Relaxed surfaces of ZnSiN2 (Pmc21)

Miller indices refer to the conventional cell with roughly a = 3.0 Å, b = 5.5 Å, c = 5.0 Å. A slab's termination, or an adsorbate's site, needn't be the most stable one. Unless it was free, the lattice is the bulk crystal's, which may come from another functional.

A (010) slab (12 N, 6 Si and 6 Zn atoms), relaxed in r2SCAN:
24
Lattice="2.9743 0 0 0 5.0346 0 0 0 28.5344" pbc="T T F"
N 1.487 0.465 7.086
Zn 1.487 2.382 7.204
Si 0 0.018 7.878
N 0 3.308 8.097
N 0 0.792 9.481
Si 0 2.517 9.673
N 1.487 3.012 10.493
Zn 1.487 0.023 10.599
Zn 1.487 2.533 12.456
N 1.487 0.493 12.571
Si 0 0.018 13.41
N 0 3.319 13.572
N 0 0.801 14.962
Si 0 2.536 15.124
N 1.487 3.01 15.964
Zn 1.487 0.016 16.079
Zn 1.487 2.541 17.936
N 1.487 0.494 18.042
Si 0 0 18.861
N 0 3.31 19.054
N 0 0.79 20.437
Si 0 2.535 20.657
Zn 1.487 4.899 21.33
N 1.487 2.982 21.448

A (010) slab (8 N, 4 Si and 4 Zn atoms), relaxed in r2SCAN:
16
Lattice="2.9743 0 0 0 5.0346 0 0 0 23.0603" pbc="T T F"
N 1.487 0.474 7.085
Zn 1.487 2.391 7.207
Si 0 0.027 7.876
N 0 3.317 8.099
N 0 0.802 9.479
Si 0 2.527 9.677
N 1.487 3.019 10.496
Zn 1.487 0.03 10.59
Zn 1.487 2.547 12.471
N 1.487 0.502 12.564
Si 0 0.01 13.384
N 0 3.319 13.581
N 0 0.8 14.961
Si 0 2.544 15.185
Zn 1.487 4.908 15.853
N 1.487 2.991 15.975

A (010) slab with CO added as an adsorbate (1 C, 32 N, 1 O, 16 Si and 16 Zn atoms), relaxed in r2SCAN with the first 32 atoms held:
66
Lattice="5.9485 5.0346 0 -5.9485 5.0346 0 0 0 23.0603" pbc="T T F"
N -4.461 5.508 5.835
N -1.487 5.508 5.835
N 1.487 5.508 5.835
N 4.461 5.508 5.835
Zn -1.487 2.391 5.957
Zn 1.487 2.391 5.957
Zn -1.487 7.425 5.957
Zn 1.487 7.425 5.957
Si 0 0.027 6.626
Si -2.974 5.061 6.626
Si 0 5.061 6.626
Si 2.974 5.061 6.626
N -2.974 3.317 6.849
N 0 3.317 6.849
N 2.974 3.317 6.849
N 0 8.352 6.849
N 0 0.802 8.229
N -2.974 5.836 8.229
N 0 5.836 8.229
N 2.974 5.836 8.229
Si -2.974 2.527 8.427
Si 0 2.527 8.427
Si 2.974 2.527 8.427
Si 0 7.562 8.427
N -1.487 3.019 9.246
N 1.487 3.019 9.246
N -1.487 8.054 9.246
N 1.487 8.054 9.246
Zn -4.461 5.065 9.34
Zn -1.487 5.065 9.34
Zn 1.487 5.065 9.34
Zn 4.461 5.065 9.34
Zn -1.487 2.544 11.217
Zn 1.488 2.545 11.22
Zn -1.487 7.583 11.22
Zn 1.487 7.58 11.22
N -4.466 5.535 11.317
N -1.487 5.537 11.313
N 1.492 5.535 11.317
N 4.462 5.537 11.313
Si -0.009 0.008 12.143
Si -2.975 5.048 12.131
Si 0.002 5.048 12.131
Si 2.983 5.043 12.143
N -2.97 3.321 12.332
N -0.004 3.321 12.332
N 2.972 3.317 12.328
N 0.003 8.351 12.328
N -0.011 0.795 13.713
N -2.973 5.838 13.71
N -0.001 5.838 13.71
N 2.986 5.829 13.713
Si -2.981 2.538 13.923
Si 0.007 2.538 13.923
Si 2.984 2.553 13.933
Si -0.01 7.588 13.933
Zn -4.463 4.908 14.586
Zn -1.487 4.914 14.598
Zn 1.489 4.907 14.586
N -1.487 2.989 14.728
N 1.487 2.989 14.726
N -1.487 8.044 14.718
N 1.488 8.024 14.726
Zn 4.461 4.97 14.779
C 4.463 6.017 16.588
O -1.485 1.451 17.612

A (010) slab with CO added as an adsorbate (1 C, 32 N, 1 O, 16 Si and 16 Zn atoms), relaxed in r2SCAN with the first 32 atoms held:
66
Lattice="5.9485 5.0346 0 -5.9485 5.0346 0 0 0 23.0603" pbc="T T F"
N -4.461 5.508 5.835
N -1.487 5.508 5.835
N 1.487 5.508 5.835
N 4.461 5.508 5.835
Zn -1.487 2.391 5.957
Zn 1.487 2.391 5.957
Zn -1.487 7.425 5.957
Zn 1.487 7.425 5.957
Si 0 0.027 6.626
Si -2.974 5.061 6.626
Si 0 5.061 6.626
Si 2.974 5.061 6.626
N -2.974 3.317 6.849
N 0 3.317 6.849
N 2.974 3.317 6.849
N 0 8.352 6.849
N 0 0.802 8.229
N -2.974 5.836 8.229
N 0 5.836 8.229
N 2.974 5.836 8.229
Si -2.974 2.527 8.427
Si 0 2.527 8.427
Si 2.974 2.527 8.427
Si 0 7.562 8.427
N -1.487 3.019 9.246
N 1.487 3.019 9.246
N -1.487 8.054 9.246
N 1.487 8.054 9.246
Zn -4.461 5.065 9.34
Zn -1.487 5.065 9.34
Zn 1.487 5.065 9.34
Zn 4.461 5.065 9.34
Zn -1.478 2.544 11.218
Zn 1.487 2.548 11.216
Zn -1.496 7.579 11.218
Zn 1.487 7.575 11.215
N -4.461 5.542 11.313
N -1.473 5.533 11.315
N 1.487 5.532 11.312
N 4.447 5.533 11.316
Si -0.008 0.015 12.124
Si -2.966 5.049 12.123
Si 0.018 5.051 12.159
Si 2.956 5.05 12.16
N -2.971 3.328 12.308
N 0.017 3.318 12.349
N 2.958 3.317 12.349
N -0.003 8.363 12.308
N -0.012 0.787 13.704
N -2.961 5.82 13.703
N 0.004 5.869 13.701
N 2.97 5.868 13.702
Si -0.03 2.525 13.922
Si -2.956 2.569 13.901
Si -2.943 7.557 13.921
Si -0.018 7.605 13.901
Zn -4.461 4.931 14.633
Zn -1.445 4.93 14.628
Zn 4.418 4.93 14.627
N -1.484 3.009 14.72
N -1.49 8.043 14.72
N 1.487 8.014 14.706
N 1.488 2.851 14.788
Zn 1.484 5.478 15.006
C 1.503 3.763 15.973
O 1.549 3.313 17.077

A (010) slab (32 N, 16 Si and 16 Zn atoms), relaxed in HSE06+D4 with the first 32 atoms held:
64
Lattice="5.9485 5.0346 0 -5.9485 5.0346 0 0 0 23.0603" pbc="T T F"
N -4.461 5.508 5.835
N -1.487 5.508 5.835
N 1.487 5.508 5.835
N 4.461 5.508 5.835
Zn -1.487 2.391 5.957
Zn 1.487 2.391 5.957
Zn -1.487 7.425 5.957
Zn 1.487 7.425 5.957
Si 0 0.027 6.626
Si -2.974 5.061 6.626
Si 0 5.061 6.626
Si 2.974 5.061 6.626
N -2.974 3.317 6.849
N 0 3.317 6.849
N 2.974 3.317 6.849
N 0 8.352 6.849
N 0 0.802 8.229
N -2.974 5.836 8.229
N 0 5.836 8.229
N 2.974 5.836 8.229
Si -2.974 2.527 8.427
Si 0 2.527 8.427
Si 2.974 2.527 8.427
Si 0 7.562 8.427
N -1.487 3.019 9.246
N 1.487 3.019 9.246
N -1.487 8.054 9.246
N 1.487 8.054 9.246
Zn -4.461 5.065 9.34
Zn -1.487 5.065 9.34
Zn 1.487 5.065 9.34
Zn 4.461 5.065 9.34
Zn -1.487 2.546 11.211
Zn 1.487 2.546 11.211
Zn -1.487 7.581 11.211
Zn 1.487 7.581 11.211
N -4.461 5.538 11.302
N -1.487 5.538 11.302
N 1.487 5.538 11.302
N 4.461 5.538 11.302
Si 0 0.011 12.113
Si -2.974 5.046 12.113
Si 0 5.046 12.113
Si 2.974 5.046 12.113
N -2.974 3.323 12.305
N 0 3.323 12.305
N 2.974 3.323 12.305
N 0 8.358 12.305
N 0 0.8 13.683
N -2.974 5.835 13.683
N 0 5.835 13.683
N 2.974 5.835 13.683
Si -2.974 2.543 13.898
Si 0 2.543 13.898
Si 2.974 2.543 13.898
Si 0 7.577 13.898
Zn -4.461 4.908 14.566
Zn -1.487 4.908 14.566
Zn 1.487 4.908 14.566
Zn 4.461 4.908 14.566
N -1.487 2.99 14.686
N 1.487 2.99 14.686
N -1.487 8.024 14.686
N 1.487 8.024 14.686

A (010) slab with CO added as an adsorbate (1 C, 32 N, 1 O, 16 Si and 16 Zn atoms), relaxed in HSE06+D4 with the first 32 atoms held:
66
Lattice="5.9485 5.0346 0 -5.9485 5.0346 0 0 0 23.0603" pbc="T T F"
N -4.461 5.508 5.835
N -1.487 5.508 5.835
N 1.487 5.508 5.835
N 4.461 5.508 5.835
Zn -1.487 2.391 5.957
Zn 1.487 2.391 5.957
Zn -1.487 7.425 5.957
Zn 1.487 7.425 5.957
Si 0 0.027 6.626
Si -2.974 5.061 6.626
Si 0 5.061 6.626
Si 2.974 5.061 6.626
N -2.974 3.317 6.849
N 0 3.317 6.849
N 2.974 3.317 6.849
N 0 8.352 6.849
N 0 0.802 8.229
N -2.974 5.836 8.229
N 0 5.836 8.229
N 2.974 5.836 8.229
Si -2.974 2.527 8.427
Si 0 2.527 8.427
Si 2.974 2.527 8.427
Si 0 7.562 8.427
N -1.487 3.019 9.246
N 1.487 3.019 9.246
N -1.487 8.054 9.246
N 1.487 8.054 9.246
Zn -4.461 5.065 9.34
Zn -1.487 5.065 9.34
Zn 1.487 5.065 9.34
Zn 4.461 5.065 9.34
Zn -1.487 2.544 11.204
Zn 1.487 2.545 11.206
Zn -1.487 7.584 11.207
Zn 1.487 7.58 11.206
N -4.465 5.537 11.3
N -1.487 5.54 11.296
N 1.491 5.537 11.3
N 4.461 5.539 11.296
Si -0.008 0.011 12.115
Si 2.982 5.046 12.115
Si -2.976 5.052 12.105
Si 0.001 5.052 12.105
N -2.971 3.328 12.299
N -0.003 3.328 12.299
N 2.972 3.323 12.297
N 0.003 8.357 12.297
N -0.009 0.801 13.676
N -2.973 5.841 13.676
N -0.001 5.841 13.676
N 2.983 5.835 13.676
Si -2.98 2.541 13.88
Si 0.006 2.541 13.88
Si 2.983 2.555 13.892
Si -0.009 7.589 13.892
Zn -4.463 4.911 14.54
Zn 1.489 4.911 14.54
Zn -1.487 4.915 14.551
N -1.487 2.99 14.681
N 1.486 2.992 14.68
Zn 4.461 4.965 14.707
N -1.487 8.042 14.674
N 1.488 8.026 14.68
C 4.461 6.076 16.558
O -1.488 1.545 17.558
